Relaxed structures from a DFT study of an O vacancy near the interface of nitrided SiO2 on the polar faces of 4H-SiC

They can include metastable forms and reference structures, such as a clean host or a free molecule. Learned potentials proposed many of the starting structures, and made any amorphous part.

A periodic cell (C83H3N13O61Si122, charge -1, net moment 1 μB), relaxed in HSE06:
282
Lattice="11.0972 0 0 -0.4268 11.089 0 -0.4669 -0.38 26.8402" pbc="T T T"
C 7.988 0.702 0.562
C 2.028 2.068 0.733
C 3.28 7.295 0.715
C 0.195 7.952 0.708
C 10.126 2.942 0.824
C 6.332 6.52 0.771
C 1.211 5.065 0.888
N 8.371 8.791 0.916
N 5.404 9.57 0.896
N 10.542 10.974 0.925
N 5.005 1.381 0.951
N 7.093 3.612 0.998
N 4.192 4.289 1.001
N 9.245 5.828 1.037
N 2.448 10.254 0.97
Si 9.727 1.137 1.331
Si 5.022 7.858 1.306
Si 10.042 9.293 1.325
Si 7.101 10.011 1.279
Si 1.576 0.33 1.38
Si 6.682 1.905 1.37
Si 3.758 2.593 1.386
Si 0.763 3.337 1.445
Si 2.943 5.521 1.45
Si 8.043 7.08 1.425
Si 1.987 8.555 1.356
Si 4.138 10.762 1.388
Si 8.773 4.139 1.456
Si 5.84 4.782 1.461
Si -0.164 6.254 1.491
C 9.682 1.137 3.231
C 4.991 7.777 3.216
C 1.989 8.502 3.248
C 10.123 9.244 3.231
C 7.128 10.034 3.203
C 1.577 0.383 3.266
C 6.711 1.859 3.259
C 3.713 2.595 3.277
C 0.746 3.338 3.309
C 8.83 4.091 3.319
C 5.855 4.832 3.322
C 2.881 5.568 3.313
C -0.122 6.291 3.338
C 7.976 7.061 3.296
C 4.141 10.737 3.269
Si 6.276 0.144 3.894
Si 3.286 0.873 3.907
Si 0.299 1.608 3.899
Si 8.407 2.356 3.905
Si 5.427 3.092 3.913
Si 2.453 3.832 3.928
Si 10.547 4.564 3.938
Si 7.556 5.333 3.938
Si 4.583 6.067 3.921
Si 1.59 6.791 3.924
Si 9.687 7.543 3.921
Si 6.697 8.302 3.876
Si 3.708 9.009 3.88
Si 0.721 9.743 3.889
Si 8.836 10.491 3.863
C 6.278 0.141 5.79
C 3.291 0.876 5.795
C 0.301 1.61 5.785
C 8.414 2.354 5.793
C 5.435 3.096 5.797
C 2.449 3.837 5.805
C 10.55 4.572 5.811
C 7.559 5.329 5.812
C 4.582 6.067 5.802
C 1.589 6.794 5.807
C 9.688 7.541 5.802
C 6.696 8.287 5.779
C 3.712 9.007 5.781
C 0.727 9.74 5.781
C 8.837 10.483 5.763
Si 1.582 0.373 6.404
Si 9.691 1.112 6.402
Si 6.709 1.863 6.424
Si 3.729 2.602 6.417
Si 0.738 3.337 6.415
Si 8.835 4.087 6.414
Si 5.855 4.827 6.428
Si 2.878 5.566 6.421
Si -0.127 6.308 6.417
Si 7.98 7.054 6.427
Si 4.997 7.788 6.425
Si 2.009 8.517 6.429
Si 10.118 9.262 6.419
Si 7.13 10.002 6.415
Si 4.143 10.732 6.419
C 1.586 0.369 8.278
C 9.694 1.107 8.276
C 6.711 1.866 8.308
C 3.737 2.606 8.288
C 0.739 3.339 8.29
C 8.831 4.092 8.28
C 5.853 4.825 8.31
C 2.883 5.565 8.292
C -0.13 6.313 8.286
C 7.985 7.049 8.313
C 4.997 7.781 8.309
C 2.009 8.516 8.319
C 10.122 9.265 8.306
C 7.131 9.998 8.303
C 4.145 10.731 8.308
Si -0.112 -0.102 8.94
Si 7.991 0.632 8.938
Si 5.002 1.37 8.94
Si 2.039 2.081 8.888
Si 10.096 2.841 8.868
Si 7.136 3.597 8.939
Si 4.15 4.329 8.947
Si 1.168 5.1 8.888
Si 9.272 5.808 8.935
Si 6.276 6.55 8.947
Si 8.417 8.776 8.945
Si 5.425 9.498 8.949
Si 3.293 7.283 8.956
Si 0.295 8.026 8.953
Si 2.434 10.242 8.952
C 2.051 2.07 10.743
C 10.089 2.838 10.712
C 1.171 5.111 10.739
C -0.103 -0.095 10.84
C 7.994 0.637 10.829
C 5 1.372 10.826
C 7.146 3.602 10.827
C 4.156 4.33 10.843
C 9.277 5.804 10.827
C 6.281 6.548 10.836
C 8.421 8.783 10.832
C 5.42 9.488 10.842
C 2.431 10.239 10.85
C 3.286 7.275 10.85
C 0.284 8.022 10.851
Si 0.738 3.339 11.14
Si 9.716 1.146 11.441
Si 6.707 1.878 11.44
Si 8.874 4.069 11.443
Si 7.998 7.05 11.439
Si 1.596 0.397 11.507
Si 3.711 2.605 11.458
Si 5.871 4.825 11.478
Si 2.853 5.541 11.478
Si -0.114 6.279 11.487
Si 4.99 7.754 11.493
Si 1.992 8.507 11.473
Si 10.126 9.281 11.485
Si 7.126 10.003 11.457
Si 4.146 10.732 11.456
C 0.737 3.333 12.859
C 9.734 1.172 13.334
C 6.692 1.891 13.303
C 8.008 7.061 13.296
C 1.98 8.504 13.333
C 7.117 10.013 13.337
C 4.146 10.721 13.337
C 3.694 2.616 13.359
C 8.913 4.056 13.356
C 5.91 4.834 13.383
C 2.836 5.501 13.389
C -0.115 6.255 13.415
C 4.974 7.725 13.406
C 10.119 9.31 13.389
C 1.597 0.416 13.486
Si 6.262 0.166 13.937
Si 0.37 1.845 13.887
Si 8.416 2.364 13.921
Si 2.217 3.745 13.87
Si -0.357 4.394 13.903
Si 7.668 5.336 13.927
Si 3.686 8.992 13.918
Si 3.34 0.892 13.994
Si 5.426 3.132 13.984
Si 4.549 5.962 14.044
Si 9.693 7.573 13.967
Si 6.707 8.264 13.966
Si 8.813 10.552 13.952
Si 1.589 6.752 14.051
Si 0.729 9.734 14.08
C 0.754 3.3 15.17
H 6.717 8.264 15.444
O 7.934 5.463 15.533
O 3.495 8.981 15.531
O 3.644 0.977 15.613
O 8.391 2.197 15.557
O 8.549 10.747 15.58
N 6.304 0.419 15.677
N 5.374 3.105 15.743
O 4.551 5.664 15.678
N 9.519 7.745 15.672
N 1.678 6.819 15.758
N 0.756 9.412 15.814
Si 7.923 0.763 16.183
Si 5.058 1.469 16.279
H 0.751 3.29 16.256
Si 2.154 8.394 16.261
Si 9.018 6.28 16.438
Si 5.004 4.493 16.729
O 10.346 5.381 16.665
Si -0.531 8.65 16.711
Si 0.76 6.003 17.219
O 6.108 5.172 17.708
O 0.148 7.532 17.666
O 7.912 0.88 17.762
O 3.921 3.915 17.833
O 8.233 6.733 17.753
O 2.647 8.399 17.784
O 4.903 1.51 17.894
O 9.861 9.557 17.859
Si 6.881 6.335 18.52
Si 3.977 2.565 18.736
O 5.973 7.67 18.68
O 0.259 0.608 18.831
O 2.5 1.949 18.922
Si 7.628 0.347 19.249
Si 10.026 10.397 19.215
Si 2.463 8.806 19.321
O 6.014 10.331 19.284
O 2.058 10.381 19.328
Si 1.718 0.695 19.534
Si 5.527 8.831 19.714
O 8.562 10.751 19.725
O 7.396 5.795 19.946
Si 0.666 6.302 19.932
O 3.946 8.769 19.972
O 7.425 1.671 20.148
O 1.44 7.812 20.07
O 4.579 2.758 20.217
O 10.078 6.234 20.153
O -0.387 9.799 20.596
Si 8.777 5.5 20.749
O 8.892 3.863 20.835
O 1.446 0.841 21.142
O 6.221 8.474 21.125
Si 7.897 2.686 21.325
O 1.112 5.7 21.43
Si 5.092 2.603 21.735
Si 0.216 10.684 21.827
O 6.517 3.359 21.87
O 5.402 1.072 22.182
O 7.639 10.405 22.166
O 8.526 6.038 22.251
O 8.614 1.836 22.513
Si 6.624 9.202 22.485
O 10.541 0.102 22.767
O 3.966 3.138 22.751
O 1.252 9.932 22.826
Si 8.98 0.338 23.002
Si 1.252 5.801 23.004
O 5.348 9.815 23.258
O 7.338 8.134 23.419
Si 7.708 6.579 23.498
O 2.32 6.921 23.483
Si 5.286 0.227 23.552
O 1.805 4.389 23.557
O 6.361 5.703 23.699
O -0.115 6.14 23.793
O 3.735 0.194 23.922
Si 3.158 3.68 24.029
Si 2.025 10.36 24.183
O 8.634 0.02 24.573
O 4.56 7.327 24.728
O 6.149 0.859 24.793
O 4.167 4.69 24.791
O 8.602 6.528 24.829
Si 2.962 7.525 24.816
Si 5.261 5.869 24.852
O 2.528 9.054 24.965
O 2.636 2.546 25.065
Si 10.094 6.058 25.127
O 1.505 0.147 25.15
O -0.055 2.177 25.239
O 8.271 2.364 25.377
Si 7.61 0.861 25.52
O 9.959 4.478 25.508
Si 1.424 1.668 25.693
Si 9.729 2.918 25.848
O 6.087 5.864 26.235
O 2.517 6.714 26.159
O -0.329 7.151 26.161
H 0.783 4.695 26.639

A periodic cell (C83H3N13O61Si122, charge -2), relaxed in HSE06:
282
Lattice="11.0972 0 0 -0.4268 11.089 0 -0.4669 -0.38 26.8402" pbc="T T T"
C 7.989 0.697 0.562
C 2.023 2.066 0.737
C 3.281 7.293 0.719
C 0.193 7.948 0.713
C 10.122 2.943 0.827
C 6.329 6.521 0.777
N 5.002 1.385 0.947
C 1.21 5.06 0.889
N 8.366 8.793 0.92
N 5.399 9.566 0.89
N 10.539 10.971 0.928
N 7.086 3.61 0.997
N 4.188 4.29 1.004
N 9.243 5.826 1.036
N 2.446 10.252 0.971
Si 9.723 1.142 1.334
Si 5.02 7.859 1.31
Si 10.039 9.29 1.328
Si 7.092 10.017 1.283
Si 1.571 0.327 1.388
Si 6.685 1.896 1.38
Si 3.755 2.591 1.388
Si 0.757 3.335 1.448
Si 8.041 7.082 1.429
Si 1.987 8.551 1.362
Si 4.143 10.763 1.396
Si 8.77 4.131 1.465
Si 5.839 4.782 1.464
Si 2.938 5.522 1.454
Si -0.164 6.248 1.499
C 9.68 1.134 3.236
C 4.99 7.778 3.223
C 10.123 9.24 3.232
C 7.128 10.034 3.208
C 1.577 0.384 3.27
C 6.709 1.861 3.265
C 3.711 2.593 3.279
C 0.744 3.335 3.314
C 8.83 4.09 3.326
C 5.855 4.832 3.324
C 2.878 5.567 3.318
C -0.124 6.291 3.345
C 7.972 7.059 3.298
C 1.989 8.501 3.253
C 4.143 10.736 3.275
Si 6.276 0.145 3.885
Si 3.287 0.87 3.903
Si 0.299 1.602 3.897
Si 8.405 2.356 3.896
Si 5.428 3.092 3.913
Si 2.455 3.831 3.927
Si 10.544 4.565 3.934
Si 7.558 5.331 3.935
Si 4.583 6.064 3.919
Si 1.587 6.791 3.916
Si 9.684 7.54 3.919
Si 6.702 8.302 3.875
Si 3.705 9.012 3.877
Si 0.721 9.744 3.887
Si 8.84 10.486 3.864
C 6.284 0.137 5.792
C 3.297 0.873 5.798
C 0.307 1.607 5.789
C 8.42 2.349 5.794
C 5.44 3.093 5.801
C 2.455 3.833 5.809
C 10.557 4.567 5.814
C 7.564 5.325 5.816
C 4.587 6.064 5.805
C 1.594 6.79 5.808
C 9.693 7.537 5.805
C 6.701 8.283 5.783
C 3.718 9.003 5.785
C 0.733 9.736 5.785
C 8.843 10.48 5.768
Si 1.587 0.37 6.401
Si 9.697 1.109 6.399
Si 6.716 1.859 6.419
Si 3.735 2.599 6.414
Si 0.743 3.334 6.412
Si 8.84 4.083 6.409
Si 5.859 4.824 6.425
Si 2.883 5.563 6.417
Si -0.122 6.304 6.412
Si 7.984 7.051 6.423
Si 5.002 7.785 6.422
Si 2.014 8.513 6.425
Si 10.123 9.259 6.417
Si 7.136 9.999 6.412
Si 4.149 10.729 6.414
C 1.59 0.367 8.281
C 9.697 1.105 8.28
C 6.715 1.864 8.31
C 3.741 2.604 8.293
C 0.743 3.338 8.296
C 8.835 4.09 8.282
C 5.856 4.823 8.314
C 2.886 5.564 8.296
C -0.127 6.311 8.289
C 7.988 7.047 8.317
C 5.001 7.78 8.314
C 2.013 8.514 8.322
C 10.126 9.262 8.311
C 7.135 9.996 8.308
C 4.149 10.728 8.311
Si -0.109 -0.104 8.938
Si 7.994 0.631 8.937
Si 5.006 1.368 8.937
Si 2.042 2.08 8.887
Si 10.1 2.839 8.867
Si 7.14 3.595 8.936
Si 4.153 4.328 8.946
Si 1.171 5.099 8.887
Si 9.275 5.807 8.932
Si 6.28 6.549 8.946
Si 8.42 8.774 8.943
Si 5.428 9.497 8.948
Si 2.438 10.24 8.95
Si 3.296 7.282 8.955
Si 0.299 8.024 8.951
C 2.054 2.07 10.746
C 10.093 2.838 10.715
C 1.174 5.112 10.744
C -0.1 -0.095 10.843
C 7.998 0.636 10.833
C 5.003 1.371 10.829
C 7.149 3.601 10.829
C 4.158 4.33 10.849
C 9.28 5.804 10.83
C 6.285 6.548 10.84
C 8.424 8.782 10.837
C 5.423 9.488 10.846
C 3.29 7.274 10.854
C 0.288 8.022 10.854
C 2.434 10.238 10.852
Si 0.741 3.339 11.138
Si 9.719 1.146 11.439
Si 6.71 1.877 11.437
Si 8.877 4.068 11.439
Si 8.001 7.049 11.438
Si 1.6 0.396 11.503
Si 3.713 2.604 11.456
Si 5.874 4.824 11.476
Si 2.854 5.543 11.48
Si -0.11 6.279 11.486
Si 4.992 7.754 11.49
Si 1.996 8.504 11.474
Si 10.13 9.28 11.482
Si 7.129 10.002 11.455
Si 4.148 10.73 11.455
C 0.742 3.329 12.861
C 9.739 1.17 13.337
C 6.695 1.888 13.305
C 8.011 7.059 13.301
C 1.982 8.498 13.341
C 7.121 10.011 13.34
C 4.148 10.718 13.342
C 3.697 2.614 13.362
C 8.916 4.053 13.356
C 5.915 4.832 13.388
C 2.839 5.499 13.398
C -0.115 6.251 13.42
C 4.978 7.722 13.409
C 10.123 9.307 13.394
C 1.6 0.415 13.489
Si 6.264 0.164 13.935
Si 0.373 1.843 13.887
Si 8.419 2.361 13.918
Si 2.221 3.743 13.871
Si -0.355 4.39 13.895
Si 7.675 5.333 13.928
Si 3.69 8.987 13.917
Si 3.342 0.89 13.993
Si 5.428 3.13 13.982
Si 4.554 5.96 14.044
Si 9.696 7.57 13.966
Si 6.71 8.262 13.965
Si 8.817 10.551 13.951
Si 1.587 6.745 14.054
Si 0.734 9.734 14.077
C 0.755 3.302 15.173
H 6.722 8.262 15.445
O 7.954 5.455 15.537
O 3.501 8.961 15.535
O 3.645 0.973 15.617
O 8.393 2.196 15.557
O 8.551 10.745 15.582
N 6.306 0.417 15.679
N 5.376 3.103 15.745
O 4.553 5.665 15.683
N 9.531 7.741 15.677
N 1.664 6.803 15.777
N 0.763 9.41 15.817
Si 7.925 0.762 16.18
Si 5.059 1.466 16.277
H 0.749 3.291 16.26
Si 2.155 8.387 16.26
Si 9.02 6.284 16.447
Si 5.005 4.491 16.726
O 10.347 5.389 16.721
Si -0.533 8.665 16.709
Si 0.747 6.04 17.245
O 6.109 5.17 17.709
O 0.138 7.561 17.691
O 7.916 0.88 17.759
O 3.922 3.915 17.834
O 8.219 6.75 17.75
O 2.646 8.39 17.787
O 9.853 9.579 17.85
O 4.905 1.509 17.894
Si 6.872 6.34 18.518
Si 3.979 2.563 18.735
O 5.956 7.669 18.681
O 0.252 0.622 18.828
O 2.498 1.952 18.914
Si 7.625 0.351 19.245
Si 10.022 10.409 19.212
Si 2.461 8.813 19.318
O 6.013 10.332 19.277
O 2.049 10.386 19.312
Si 1.713 0.702 19.529
Si 5.523 8.835 19.716
O 8.559 10.756 19.727
O 7.39 5.8 19.943
Si 0.651 6.321 19.946
O 3.94 8.784 19.973
O 7.419 1.675 20.14
O 10.067 6.237 20.146
O 1.441 7.816 20.072
O 4.575 2.752 20.218
O -0.384 9.808 20.586
O 8.885 3.863 20.825
Si 8.766 5.499 20.752
O 1.445 0.847 21.135
O 6.219 8.479 21.122
Si 7.891 2.686 21.323
O 1.1 5.703 21.426
Si 5.089 2.6 21.739
Si 0.215 10.692 21.827
O 6.512 3.363 21.861
O 5.412 1.071 22.18
O 7.639 10.405 22.161
O 8.519 6.035 22.25
O 8.609 1.835 22.503
Si 6.624 9.202 22.488
O 3.961 3.131 22.749
O 10.534 0.108 22.755
O 1.253 9.941 22.817
Si 8.974 0.339 23.007
Si 1.241 5.801 23.009
O 5.347 9.816 23.254
O 7.339 8.13 23.411
O 1.805 4.386 23.536
Si 7.705 6.574 23.506
O 2.302 6.927 23.48
Si 5.291 0.23 23.558
O 6.36 5.698 23.698
O -0.129 6.131 23.789
O 3.736 0.201 23.907
Si 3.151 3.676 24.03
Si 2.026 10.368 24.181
O 8.628 0.014 24.569
O 4.553 7.323 24.69
O 6.157 0.858 24.79
O 4.162 4.689 24.779
O 8.603 6.527 24.829
Si 2.958 7.526 24.814
Si 5.256 5.87 24.852
O 2.535 9.059 24.947
O 1.503 0.152 25.138
O 2.624 2.546 25.058
Si 10.092 6.052 25.14
O -0.061 2.17 25.231
O 8.276 2.357 25.368
Si 7.615 0.856 25.538
O 9.956 4.47 25.496
Si 1.415 1.668 25.706
Si 9.729 2.912 25.86
O 6.074 5.879 26.232
O 2.521 6.721 26.155
O -0.327 7.148 26.159
H 0.783 4.691 26.641
